Relaxed structures from a DFT study of one Pd atom on free-standing monolayer 1H-TaS2 with two S vacancies, one in each face and as close as they can be

They can include metastable forms and reference structures, such as a clean host or a free molecule. Learned potentials proposed many of the starting structures, and made any amorphous part.

A slab (PdS30Ta16), relaxed in rev-vdW-DF2:
47
Lattice="13.3021 0 0 -6.6511 11.52 0 0 0 17" pbc="T T F"
S -1.629 2.896 6.89
S 1.636 2.882 6.909
S 4.993 2.882 6.933
S 8.294 2.886 6.93
S 6.648 5.746 6.931
S -4.968 8.661 6.912
S 4.968 8.654 6.907
S -3.341 11.484 6.915
S 3.324 11.476 6.89
S 0.001 5.748 6.955
S -3.325 5.76 6.98
S 3.32 5.758 6.982
S -1.67 8.639 6.961
S 1.669 8.637 6.957
S -0.004 11.512 6.981
Ta 4.976 1 8.513
Ta 8.332 1.003 8.505
Ta 1.904 1.097 8.495
Ta 11.384 1.103 8.451
Ta 3.359 3.807 8.517
Ta 6.639 3.843 8.51
Ta 9.944 3.796 8.505
Ta 0.005 3.862 8.525
Ta -1.637 6.72 8.532
Ta 1.64 6.726 8.535
Ta 5.032 6.699 8.517
Ta 8.268 6.702 8.513
Ta 6.65 9.313 8.49
Ta -3.294 9.577 8.534
Ta 0.006 9.568 8.532
Ta 3.306 9.578 8.525
Pd 13.283 0.003 9.783
S 6.654 0.007 10.054
S -1.649 2.874 10.09
S 1.65 2.882 10.109
S 5 2.883 10.094
S 8.297 2.884 10.083
S 0 5.739 10.11
S 6.651 5.74 10.096
S 9.968 5.747 10.054
S 3.332 5.752 10.064
S -4.982 8.64 10.106
S -1.671 8.639 10.109
S 1.677 8.643 10.108
S 4.977 8.642 10.107
S -3.327 11.506 10.108
S 3.333 11.503 10.09

A slab (PdS30Ta16), relaxed in rev-vdW-DF2:
47
Lattice="13.3021 0 0 -6.6511 11.52 0 0 0 17" pbc="T T F"
S 6.653 0.012 6.949
S -1.652 2.884 6.91
S 1.649 2.891 6.89
S 4.999 2.889 6.907
S 8.294 2.891 6.919
S -0.002 5.747 6.895
S 6.648 5.746 6.909
S 3.33 5.759 6.94
S -4.985 8.647 6.901
S -1.672 8.646 6.895
S 1.675 8.65 6.897
S 4.975 8.65 6.901
S -3.325 11.51 6.891
S 3.329 11.508 6.911
S 9.966 5.754 6.95
Pd 6.629 11.516 7.218
Ta 4.974 1.006 8.487
Ta 8.33 1.01 8.497
Ta 1.9 1.099 8.496
Ta 11.384 1.109 8.544
Ta 3.358 3.811 8.484
Ta 6.637 3.847 8.493
Ta 9.94 3.802 8.498
Ta 0.004 3.866 8.476
Ta -1.639 6.729 8.473
Ta 1.639 6.734 8.47
Ta 5.031 6.705 8.488
Ta 8.267 6.708 8.492
Ta 6.649 9.314 8.523
Ta -3.295 9.582 8.47
Ta 0.002 9.575 8.472
Ta 3.304 9.585 8.481
S 6.645 -0.001 10.022
S -3.326 5.764 10.024
S -0.001 5.753 10.047
S 3.317 5.762 10.021
S -1.671 8.645 10.045
S 1.666 8.643 10.049
S -1.631 2.9 10.109
S 1.633 2.883 10.088
S 4.99 2.887 10.069
S 8.292 2.892 10.074
S 6.646 5.75 10.073
S -4.966 8.665 10.096
S 4.962 8.658 10.102
S -3.346 11.493 10.084
S 3.324 11.485 10.11
